Relaxed structures from a DFT study of S at the coincidence interface of Rh(111) with N-terminated WC-type TaN(0001)

They can include metastable forms and reference structures, such as a clean host or a free molecule. Learned potentials proposed many of the starting structures, and made any amorphous part.

A slab (N52Rh96STa39), relaxed in r2SCAN with the first 42 atoms held:
188
Lattice="10.7495 0 0 -5.3747 9.3093 0 0 0 33.78" pbc="T T F"
Ta 4.554 0.231 13.391
Ta 7.436 0.96 13.391
Ta -0.397 1.681 13.361
Ta 2.486 2.393 13.37
Ta 5.363 3.092 13.391
Ta 8.27 3.801 13.37
Ta 0.41 4.53 13.402
Ta 3.281 5.257 13.361
Ta 6.184 5.95 13.358
Ta -1.655 6.654 13.361
Ta 1.222 7.397 13.37
Ta 4.126 8.129 13.358
Ta -3.707 8.822 13.358
N 9.144 0.483 14.499
N 1.273 1.152 14.492
N 4.922 4.809 14.499
N -2.947 5.472 14.492
N 2.904 6.967 14.492
N 5.784 7.633 14.461
N -2.088 8.299 14.499
N 4.104 1.91 14.599
N 7.043 2.641 14.599
N -0.821 3.291 14.59
N 2.099 4.084 14.59
N -0.048 6.216 14.59
N 0.832 9.04 14.599
Rh 7.085 0.591 16.331
Rh 4.41 0.719 16.331
Rh 3.083 2.949 16.259
Rh 5.859 2.972 16.331
Rh 8.452 3.007 16.259
Rh 0.443 7.636 16.259
Rh 9.723 0.604 16.385
Rh 1.655 0.696 16.383
Rh 0.285 2.982 16.377
Rh 1.813 5.197 16.377
Rh 4.528 5.25 16.385
Rh -0.869 5.412 16.377
Rh 7.215 5.369 16.383
Rh 3.107 7.526 16.383
Rh 5.784 7.633 16.429
Rh -2.273 7.738 16.385
N 9.089 0.481 6.506
N 1.235 1.196 6.505
N 4.129 1.912 6.512
N 7.023 2.629 6.512
N -0.832 3.346 6.51
N 2.061 4.06 6.51
N 4.956 4.776 6.506
N -2.9 5.493 6.505
N -0.005 6.209 6.51
N 2.889 6.925 6.505
N 5.783 7.641 6.499
N -2.072 8.358 6.506
N 0.822 9.074 6.512
Ta 4.544 0.234 7.522
Ta 7.437 0.954 7.522
Ta -0.419 1.67 7.516
Ta 2.473 2.383 7.52
Ta 5.368 3.099 7.522
Ta 8.264 3.819 7.52
Ta 0.408 4.532 7.526
Ta 3.301 5.247 7.517
Ta 6.196 5.965 7.511
Ta -1.657 6.68 7.517
Ta 1.237 7.396 7.52
Ta 4.129 8.114 7.511
Ta -3.725 8.829 7.511
N 9.09 0.476 9.094
N 1.241 1.191 9.093
N 4.134 1.903 9.101
N 7.023 2.618 9.101
N -0.828 3.338 9.1
N 2.061 4.053 9.1
N 4.954 4.764 9.094
N -2.897 5.48 9.093
N -0.003 6.197 9.1
N 2.886 6.918 9.093
N 5.785 7.632 9.087
N -2.065 8.348 9.094
N 0.822 9.067 9.101
Ta 4.545 0.234 10.485
Ta 7.437 0.95 10.485
Ta -0.413 1.668 10.476
Ta 2.48 2.384 10.48
Ta 5.371 3.097 10.485
Ta 8.266 3.811 10.48
Ta 0.41 4.53 10.49
Ta 3.3 5.248 10.476
Ta 6.196 5.959 10.468
Ta -1.657 6.674 10.476
Ta 1.233 7.396 10.48
Ta 4.129 8.114 10.469
Ta -3.721 8.827 10.468
N 9.09 0.48 11.883
N 1.254 1.194 11.875
N 4.136 1.909 11.909
N 7.026 2.614 11.909
N -0.822 3.335 11.898
N 2.061 4.061 11.899
N 4.952 4.764 11.883
N -2.901 5.467 11.875
N -0.01 6.194 11.899
N 2.876 6.93 11.876
N 5.784 7.633 11.864
N -2.064 8.347 11.883
N 0.817 9.068 11.909
Rh 1.729 2.21 18.543
Rh 4.439 2.216 18.527
Rh 7.142 2.197 18.527
Rh -2.257 4.548 18.547
Rh 1.758 6.829 18.542
Rh 0.399 9.174 18.527
Rh -0.958 2.198 18.552
Rh 0.409 4.529 18.569
Rh 3.116 4.51 18.553
Rh 5.816 4.526 18.558
Rh 4.453 6.841 18.57
Rh -3.613 6.873 18.571
Rh -0.927 6.88 18.556
Rh -4.984 9.181 18.57
Rh -2.291 9.213 18.558
Rh 3.079 9.158 18.556
Rh 0.406 1.427 20.742
Rh 3.101 1.425 20.742
Rh 5.784 1.425 20.734
Rh 8.465 1.429 20.732
Rh 1.754 3.744 20.734
Rh 4.44 3.743 20.735
Rh 7.123 3.747 20.739
Rh -0.938 3.754 20.739
Rh -2.275 6.084 20.745
Rh 0.419 6.082 20.739
Rh 3.1 6.074 20.741
Rh -0.925 8.414 20.733
Rh 1.754 8.412 20.739
Rh 5.785 6.074 20.752
Rh -3.619 8.414 20.753
Rh 4.436 8.408 20.752
Rh 4.441 0.646 22.946
Rh 7.127 0.647 22.947
Rh 9.818 0.651 22.943
Rh 0.408 2.981 22.944
Rh 3.094 2.982 22.948
Rh 5.792 2.978 22.946
Rh 8.48 2.976 22.938
Rh 1.749 5.305 22.944
Rh 4.441 5.303 22.949
Rh 7.137 5.304 22.94
Rh -2.276 7.625 22.937
Rh 0.408 7.625 22.938
Rh 3.094 7.628 22.945
Rh 5.788 7.63 22.948
Rh 1.755 0.653 22.951
Rh -0.931 5.302 22.957
Rh -0.934 2.196 25.125
Rh 1.767 2.2 25.136
Rh 4.443 2.201 25.111
Rh 7.117 2.198 25.132
Rh -2.285 4.52 25.121
Rh 0.416 4.523 25.123
Rh 3.104 4.518 25.135
Rh 5.78 4.516 25.132
Rh -3.622 6.854 25.124
Rh -0.936 6.863 25.121
Rh 1.753 6.857 25.124
Rh 4.439 6.851 25.119
Rh -4.961 9.185 25.12
Rh -2.27 9.192 25.132
Rh 0.404 9.193 25.134
Rh 3.092 9.184 25.118
Rh 0.404 1.423 27.279
Rh 8.486 1.42 27.277
Rh -0.93 3.753 27.273
Rh 1.724 3.771 27.273
Rh 7.164 3.769 27.271
Rh -2.274 6.079 27.271
Rh 0.413 6.078 27.273
Rh 3.098 6.088 27.278
Rh 5.791 6.089 27.277
Rh -3.625 8.398 27.277
Rh -0.93 8.368 27.27
Rh 1.765 8.398 27.279
Rh 4.445 8.406 27.269
Rh 3.053 1.395 27.368
Rh 5.835 1.396 27.366
Rh 4.444 3.808 27.367
S 4.445 2.201 28.929

A slab (N52Rh96STa39), relaxed in r2SCAN with the first 42 atoms held:
188
Lattice="10.7495 0 0 -5.3747 9.3093 0 0 0 33.78" pbc="T T F"
Ta 4.554 0.231 13.391
Ta 7.436 0.96 13.391
Ta -0.397 1.681 13.361
Ta 2.486 2.393 13.37
Ta 5.363 3.092 13.391
Ta 8.27 3.801 13.37
Ta 0.41 4.53 13.402
Ta 3.281 5.257 13.361
Ta 6.184 5.95 13.358
Ta -1.655 6.654 13.361
Ta 1.222 7.397 13.37
Ta 4.126 8.129 13.358
Ta -3.707 8.822 13.358
N 9.144 0.483 14.499
N 1.273 1.152 14.492
N 4.922 4.809 14.499
N -2.947 5.472 14.492
N 2.904 6.967 14.492
N 5.784 7.633 14.461
N -2.088 8.299 14.499
N 4.104 1.91 14.599
N 7.043 2.641 14.599
N -0.821 3.291 14.59
N 2.099 4.084 14.59
N -0.048 6.216 14.59
N 0.832 9.04 14.599
Rh 7.085 0.591 16.331
Rh 4.41 0.719 16.331
Rh 3.083 2.949 16.259
Rh 5.859 2.972 16.331
Rh 8.452 3.007 16.259
Rh 0.443 7.636 16.259
Rh 9.723 0.604 16.385
Rh 1.655 0.696 16.383
Rh 0.285 2.982 16.377
Rh 1.813 5.197 16.377
Rh 4.528 5.25 16.385
Rh -0.869 5.412 16.377
Rh 7.215 5.369 16.383
Rh 3.107 7.526 16.383
Rh 5.784 7.633 16.429
Rh -2.273 7.738 16.385
N 9.089 0.481 6.506
N 1.234 1.196 6.505
N 4.129 1.912 6.512
N 7.023 2.629 6.512
N -0.832 3.346 6.51
N 2.061 4.061 6.51
N 4.956 4.776 6.506
N -2.9 5.493 6.505
N -0.005 6.209 6.51
N 2.889 6.925 6.505
N 5.783 7.641 6.499
N -2.072 8.358 6.506
N 0.822 9.074 6.512
Ta 4.544 0.235 7.522
Ta 7.437 0.954 7.522
Ta -0.419 1.67 7.516
Ta 2.473 2.383 7.52
Ta 5.368 3.099 7.522
Ta 8.264 3.819 7.52
Ta 0.408 4.532 7.526
Ta 3.301 5.247 7.517
Ta 6.196 5.965 7.511
Ta -1.657 6.68 7.517
Ta 1.237 7.396 7.52
Ta 4.129 8.114 7.511
Ta -3.726 8.829 7.511
N 9.09 0.477 9.094
N 1.241 1.191 9.093
N 4.134 1.903 9.101
N 7.023 2.618 9.101
N -0.828 3.338 9.1
N 2.061 4.053 9.1
N 4.954 4.764 9.094
N -2.897 5.48 9.093
N -0.003 6.197 9.1
N 2.886 6.918 9.093
N 5.785 7.633 9.087
N -2.065 8.348 9.094
N 0.822 9.067 9.101
Ta 4.545 0.234 10.485
Ta 7.437 0.95 10.485
Ta -0.413 1.668 10.476
Ta 2.48 2.384 10.48
Ta 5.371 3.097 10.485
Ta 8.265 3.811 10.48
Ta 0.41 4.53 10.49
Ta 3.3 5.248 10.476
Ta 6.196 5.959 10.469
Ta -1.658 6.674 10.476
Ta 1.233 7.396 10.48
Ta 4.128 8.114 10.468
Ta -3.721 8.827 10.468
N 9.09 0.48 11.883
N 1.254 1.195 11.875
N 4.136 1.909 11.909
N 7.026 2.614 11.909
N -0.822 3.335 11.898
N 2.06 4.061 11.899
N 4.952 4.764 11.883
N -2.901 5.467 11.876
N -0.01 6.194 11.899
N 2.876 6.93 11.876
N 5.784 7.633 11.864
N -2.064 8.347 11.883
N 0.817 9.068 11.909
Rh 1.728 2.213 18.546
Rh 4.439 2.216 18.527
Rh 7.142 2.197 18.529
Rh -2.256 4.546 18.542
Rh 1.76 6.832 18.543
Rh 0.399 9.174 18.528
Rh -0.96 2.195 18.552
Rh 0.414 4.527 18.568
Rh 3.112 4.508 18.554
Rh 5.816 4.526 18.556
Rh 4.451 6.84 18.57
Rh -3.614 6.874 18.57
Rh -0.926 6.881 18.551
Rh -4.983 9.182 18.57
Rh -2.291 9.214 18.556
Rh 3.08 9.158 18.559
Rh 0.401 1.423 20.741
Rh 3.105 1.42 20.739
Rh 5.788 1.423 20.738
Rh 8.464 1.43 20.738
Rh 1.752 3.747 20.74
Rh 4.446 3.743 20.731
Rh 7.126 3.75 20.739
Rh -0.943 3.757 20.733
Rh -2.272 6.083 20.74
Rh 0.415 6.086 20.733
Rh 3.101 6.08 20.741
Rh -0.925 8.41 20.733
Rh 1.754 8.413 20.745
Rh 5.789 6.075 20.751
Rh -3.617 8.411 20.751
Rh 4.436 8.409 20.753
Rh 1.754 0.654 22.944
Rh 4.439 0.653 22.95
Rh 0.421 2.983 22.929
Rh 3.091 2.984 22.925
Rh 5.784 2.977 22.949
Rh -0.93 5.301 22.948
Rh 1.752 5.293 22.93
Rh 4.44 5.304 22.943
Rh 7.132 5.301 22.945
Rh -2.275 7.63 22.943
Rh 0.41 7.626 22.95
Rh 5.785 7.632 22.947
Rh 7.128 0.648 22.955
Rh 9.82 0.652 22.95
Rh 8.479 2.975 22.95
Rh 3.095 7.626 22.952
Rh -0.937 2.197 25.126
Rh 1.756 2.204 25.12
Rh 4.447 2.199 25.126
Rh 7.128 2.192 25.133
Rh -2.278 4.519 25.125
Rh 0.411 4.526 25.121
Rh 3.096 4.528 25.12
Rh 5.785 4.52 25.122
Rh -3.62 6.853 25.117
Rh -0.93 6.858 25.124
Rh 1.752 6.861 25.127
Rh 4.435 6.858 25.124
Rh -4.969 9.186 25.124
Rh -2.272 9.185 25.123
Rh 0.414 9.186 25.134
Rh 3.089 9.186 25.133
Rh 0.413 1.425 27.272
Rh 3.099 1.429 27.271
Rh -0.928 3.752 27.273
Rh 1.756 3.752 27.272
Rh 4.441 3.75 27.27
Rh 7.132 3.8 27.281
Rh -2.271 6.078 27.272
Rh 0.416 6.076 27.272
Rh 3.099 6.078 27.273
Rh 5.786 6.079 27.27
Rh -3.617 8.409 27.27
Rh -0.97 8.382 27.28
Rh 4.486 8.382 27.279
Rh 5.755 1.445 27.371
Rh 8.511 1.445 27.371
Rh 1.758 8.366 27.374
S 7.132 0.65 28.954

A slab (N52Rh95STa39), relaxed in r2SCAN with the first 42 atoms held:
187
Lattice="10.7495 0 0 -5.3747 9.3093 0 0 0 33.78" pbc="T T F"
Ta 4.554 0.231 13.391
Ta 7.436 0.96 13.391
Ta -0.397 1.681 13.361
Ta 2.486 2.393 13.37
Ta 5.363 3.092 13.391
Ta 8.27 3.801 13.37
Ta 0.41 4.53 13.402
Ta 3.281 5.257 13.361
Ta 6.184 5.95 13.358
Ta -1.655 6.654 13.361
Ta 1.222 7.397 13.37
Ta 4.126 8.129 13.358
Ta -3.707 8.822 13.358
N 9.144 0.483 14.499
N 1.273 1.152 14.492
N 4.922 4.809 14.499
N -2.947 5.472 14.492
N 2.904 6.967 14.492
N 5.784 7.633 14.461
N -2.088 8.299 14.499
N 4.104 1.91 14.599
N 7.043 2.641 14.599
N -0.821 3.291 14.59
N 2.099 4.084 14.59
N -0.048 6.216 14.59
N 0.832 9.04 14.599
Rh 7.085 0.591 16.331
Rh 4.41 0.719 16.331
Rh 3.083 2.949 16.259
Rh 5.859 2.972 16.331
Rh 8.452 3.007 16.259
Rh 0.443 7.636 16.259
Rh 9.723 0.604 16.385
Rh 1.655 0.696 16.383
Rh 0.285 2.982 16.377
Rh 1.813 5.197 16.377
Rh 4.528 5.25 16.385
Rh -0.869 5.412 16.377
Rh 7.215 5.369 16.383
Rh 3.107 7.526 16.383
Rh 5.784 7.633 16.429
Rh -2.273 7.738 16.385
N 9.09 0.481 6.507
N 1.235 1.196 6.505
N 4.129 1.912 6.512
N 7.023 2.629 6.512
N -0.832 3.346 6.511
N 2.061 4.06 6.511
N 4.956 4.776 6.507
N -2.899 5.493 6.505
N -0.004 6.209 6.511
N 2.889 6.925 6.505
N 5.783 7.641 6.499
N -2.072 8.358 6.507
N 0.822 9.074 6.512
Ta 4.545 0.234 7.523
Ta 7.437 0.954 7.523
Ta -0.419 1.67 7.517
Ta 2.474 2.383 7.52
Ta 5.368 3.099 7.523
Ta 8.264 3.819 7.52
Ta 0.409 4.532 7.526
Ta 3.301 5.247 7.517
Ta 6.196 5.965 7.511
Ta -1.656 6.68 7.517
Ta 1.237 7.396 7.52
Ta 4.13 8.114 7.511
Ta -3.725 8.829 7.511
N 9.09 0.477 9.094
N 1.241 1.191 9.093
N 4.134 1.904 9.101
N 7.023 2.618 9.101
N -0.828 3.338 9.1
N 2.061 4.053 9.1
N 4.954 4.764 9.094
N -2.897 5.48 9.093
N -0.003 6.197 9.1
N 2.886 6.918 9.093
N 5.785 7.633 9.087
N -2.065 8.348 9.094
N 0.822 9.067 9.101
Ta 4.546 0.234 10.485
Ta 7.437 0.95 10.485
Ta -0.413 1.668 10.476
Ta 2.48 2.384 10.48
Ta 5.371 3.097 10.485
Ta 8.266 3.811 10.48
Ta 0.41 4.53 10.49
Ta 3.3 5.248 10.476
Ta 6.196 5.959 10.469
Ta -1.657 6.674 10.476
Ta 1.233 7.396 10.48
Ta 4.129 8.114 10.469
Ta -3.721 8.827 10.468
N 9.09 0.48 11.883
N 1.254 1.194 11.875
N 4.136 1.909 11.909
N 7.026 2.614 11.909
N -0.822 3.335 11.899
N 2.061 4.061 11.899
N 4.952 4.764 11.883
N -2.901 5.467 11.876
N -0.01 6.194 11.899
N 2.876 6.93 11.875
N 5.784 7.633 11.864
N -2.064 8.347 11.883
N 0.817 9.068 11.909
Rh 1.728 2.21 18.544
Rh 4.437 2.218 18.527
Rh 7.141 2.2 18.537
Rh -2.258 4.549 18.543
Rh 1.76 6.831 18.541
Rh 0.399 9.176 18.526
Rh -0.959 2.197 18.552
Rh 0.41 4.53 18.563
Rh 3.115 4.511 18.552
Rh 5.816 4.528 18.558
Rh 4.453 6.842 18.571
Rh -3.614 6.877 18.572
Rh -0.927 6.883 18.551
Rh -4.983 9.183 18.573
Rh -2.291 9.214 18.56
Rh 3.08 9.159 18.557
Rh 0.407 1.429 20.745
Rh 3.099 1.425 20.744
Rh 5.784 1.424 20.732
Rh 8.466 1.432 20.732
Rh 1.751 3.749 20.735
Rh 4.438 3.747 20.731
Rh -0.936 3.76 20.733
Rh 7.126 3.757 20.746
Rh -2.269 6.089 20.74
Rh 0.418 6.083 20.733
Rh 3.097 6.076 20.74
Rh -0.925 8.41 20.734
Rh 1.754 8.411 20.736
Rh 5.785 6.081 20.752
Rh -3.617 8.414 20.758
Rh 4.437 8.409 20.755
Rh 7.129 0.642 22.948
Rh 1.754 0.655 22.949
Rh 4.444 0.653 22.939
Rh 9.817 0.653 22.942
Rh 3.101 2.98 22.944
Rh 5.788 2.975 22.944
Rh 8.477 2.972 22.946
Rh -0.931 5.303 22.946
Rh 1.753 5.306 22.948
Rh 4.442 5.306 22.941
Rh 7.135 5.293 22.927
Rh -2.278 7.633 22.948
Rh 0.407 7.632 22.943
Rh 3.099 7.631 22.946
Rh 0.411 2.979 22.951
Rh 5.787 7.635 22.954
Rh -0.937 2.205 25.119
Rh 1.758 2.216 25.114
Rh 4.448 2.205 25.118
Rh 7.129 2.196 25.122
Rh -2.281 4.525 25.113
Rh 0.41 4.531 25.126
Rh 3.101 4.529 25.124
Rh 5.79 4.525 25.11
Rh -3.619 6.826 25.116
Rh -0.936 6.854 25.13
Rh 1.753 6.857 25.122
Rh 4.443 6.852 25.129
Rh 0.405 9.186 25.118
Rh 3.104 9.186 25.117
Rh -4.951 9.172 25.162
Rh -2.283 9.173 25.158
S -3.643 8.883 27.198
Rh 5.786 1.429 27.277
Rh 8.474 1.434 27.275
Rh 0.377 1.5 27.309
Rh 3.13 1.489 27.308
Rh -0.947 3.785 27.28
Rh 1.754 3.779 27.286
Rh 4.458 3.781 27.277
Rh 7.132 3.756 27.272
Rh -2.265 6.062 27.267
Rh 0.416 6.078 27.284
Rh 3.101 6.079 27.283
Rh 5.779 6.059 27.266
Rh -0.864 8.395 27.292
Rh 1.759 8.407 27.28
Rh 4.386 8.393 27.295

A slab (N52Rh96STa39), relaxed in r2SCAN with the first 42 atoms held:
188
Lattice="10.7495 0 0 -5.3747 9.3093 0 0 0 33.78" pbc="T T F"
Ta 4.554 0.231 13.391
Ta 7.436 0.96 13.391
Ta -0.397 1.681 13.361
Ta 2.486 2.393 13.37
Ta 5.363 3.092 13.391
Ta 8.27 3.801 13.37
Ta 0.41 4.53 13.402
Ta 3.281 5.257 13.361
Ta 6.184 5.95 13.358
Ta -1.655 6.654 13.361
Ta 1.222 7.397 13.37
Ta 4.126 8.129 13.358
Ta -3.707 8.822 13.358
N 9.144 0.483 14.499
N 1.273 1.152 14.492
N 4.922 4.809 14.499
N -2.947 5.472 14.492
N 2.904 6.967 14.492
N 5.784 7.633 14.461
N -2.088 8.299 14.499
N 4.104 1.91 14.599
N 7.043 2.641 14.599
N -0.821 3.291 14.59
N 2.099 4.084 14.59
N -0.048 6.216 14.59
N 0.832 9.04 14.599
Rh 7.085 0.591 16.331
Rh 4.41 0.719 16.331
Rh 3.083 2.949 16.259
Rh 5.859 2.972 16.331
Rh 8.452 3.007 16.259
Rh 0.443 7.636 16.259
Rh 9.723 0.604 16.385
Rh 1.655 0.696 16.383
Rh 0.285 2.982 16.377
Rh 1.813 5.197 16.377
Rh 4.528 5.25 16.385
Rh -0.869 5.412 16.377
Rh 7.215 5.369 16.383
Rh 3.107 7.526 16.383
Rh 5.784 7.633 16.429
Rh -2.273 7.738 16.385
S -2.927 8.602 5.004
N -2.096 8.366 6.382
N 9.073 0.487 6.494
N 1.211 1.282 6.498
N 4.079 1.888 6.5
N 7.035 2.637 6.527
N -0.825 3.355 6.515
N 2.051 4.084 6.505
N 4.94 4.737 6.506
N -2.922 5.514 6.494
N -0.018 6.253 6.504
N 2.906 6.899 6.495
N 5.726 7.564 6.493
N 0.788 9.05 6.507
Ta 7.409 0.953 7.531
Ta -0.443 1.655 7.528
Ta 2.473 2.394 7.5
Ta 5.365 3.057 7.525
Ta 8.274 3.846 7.528
Ta 0.382 4.546 7.52
Ta 3.298 5.245 7.506
Ta 6.189 5.95 7.49
Ta 1.261 7.398 7.498
Ta 4.118 8.148 7.522
Ta -3.777 8.841 7.518
Ta 4.588 0.258 7.579
Ta -1.635 6.636 7.571
N -2.068 8.348 9.024
N 9.093 0.475 9.1
N 1.238 1.166 9.086
N 4.154 1.905 9.11
N 7.02 2.619 9.113
N -0.828 3.334 9.105
N 2.06 4.052 9.095
N 4.954 4.769 9.09
N -2.88 5.469 9.099
N -0.015 6.185 9.105
N 2.881 6.925 9.089
N 5.792 7.657 9.081
N 0.822 9.086 9.112
Ta 4.544 0.236 10.487
Ta 7.438 0.953 10.49
Ta -0.412 1.666 10.478
Ta 2.481 2.381 10.474
Ta 5.372 3.102 10.488
Ta 8.266 3.808 10.485
Ta 0.41 4.526 10.491
Ta 3.3 5.25 10.472
Ta 6.198 5.962 10.462
Ta -1.659 6.673 10.477
Ta 1.229 7.397 10.477
Ta 4.128 8.114 10.47
Ta -3.717 8.825 10.464
N 9.093 0.478 11.884
N 1.257 1.193 11.874
N 4.135 1.909 11.909
N 7.024 2.615 11.912
N -0.82 3.335 11.9
N 2.062 4.06 11.896
N 4.951 4.768 11.882
N -2.903 5.468 11.876
N -0.01 6.194 11.897
N 2.873 6.929 11.874
N 5.786 7.633 11.862
N -2.064 8.347 11.883
N 0.816 9.067 11.909
Rh 1.729 2.213 18.543
Rh 4.439 2.22 18.527
Rh 7.143 2.202 18.527
Rh -2.257 4.552 18.544
Rh 1.761 6.835 18.544
Rh 0.4 9.178 18.527
Rh -0.958 2.2 18.553
Rh 0.411 4.533 18.565
Rh 3.116 4.515 18.553
Rh 5.817 4.531 18.558
Rh 4.453 6.846 18.572
Rh -3.613 6.878 18.572
Rh -0.926 6.885 18.553
Rh -4.983 9.186 18.572
Rh -2.29 9.216 18.558
Rh 3.08 9.163 18.558
Rh 0.406 1.436 20.742
Rh 3.102 1.432 20.74
Rh 5.786 1.432 20.733
Rh 8.467 1.438 20.734
Rh -0.936 3.765 20.736
Rh 1.753 3.753 20.735
Rh 4.441 3.751 20.734
Rh 7.128 3.757 20.74
Rh -2.27 6.09 20.742
Rh 0.418 6.087 20.735
Rh 3.099 6.081 20.742
Rh -0.924 8.417 20.734
Rh 1.754 8.417 20.74
Rh 5.789 6.082 20.753
Rh -3.616 8.419 20.754
Rh 4.437 8.415 20.753
Rh 1.756 0.662 22.948
Rh 4.443 0.66 22.944
Rh 7.13 0.657 22.944
Rh 9.82 0.659 22.945
Rh 3.101 2.989 22.945
Rh 5.79 2.986 22.944
Rh 8.477 2.984 22.945
Rh 4.443 5.314 22.945
Rh 7.134 5.312 22.947
Rh -2.275 7.639 22.945
Rh 0.41 7.639 22.945
Rh 3.098 7.639 22.947
Rh 5.788 7.641 22.949
Rh 0.414 2.988 22.951
Rh -0.93 5.311 22.951
Rh 1.754 5.313 22.951
Rh -0.933 2.211 25.127
Rh 1.758 2.213 25.127
Rh 4.444 2.213 25.125
Rh 7.13 2.21 25.125
Rh -2.276 4.536 25.127
Rh 0.411 4.539 25.129
Rh 3.1 4.539 25.127
Rh 5.786 4.537 25.125
Rh -3.619 6.865 25.126
Rh -0.933 6.867 25.126
Rh 1.753 6.868 25.127
Rh 4.441 6.866 25.126
Rh -4.963 9.195 25.126
Rh -2.275 9.195 25.125
Rh 0.409 9.194 25.125
Rh 3.097 9.194 25.125
Rh 0.415 1.436 27.279
Rh 3.102 1.436 27.279
Rh 5.79 1.436 27.279
Rh 8.477 1.436 27.278
Rh -0.928 3.764 27.28
Rh 1.758 3.763 27.281
Rh 4.445 3.763 27.278
Rh 7.134 3.764 27.279
Rh -2.272 6.091 27.279
Rh 0.416 6.09 27.281
Rh 3.103 6.091 27.279
Rh 5.79 6.091 27.277
Rh -3.616 8.417 27.277
Rh -0.928 8.417 27.278
Rh 1.759 8.416 27.279
Rh 4.447 8.417 27.277
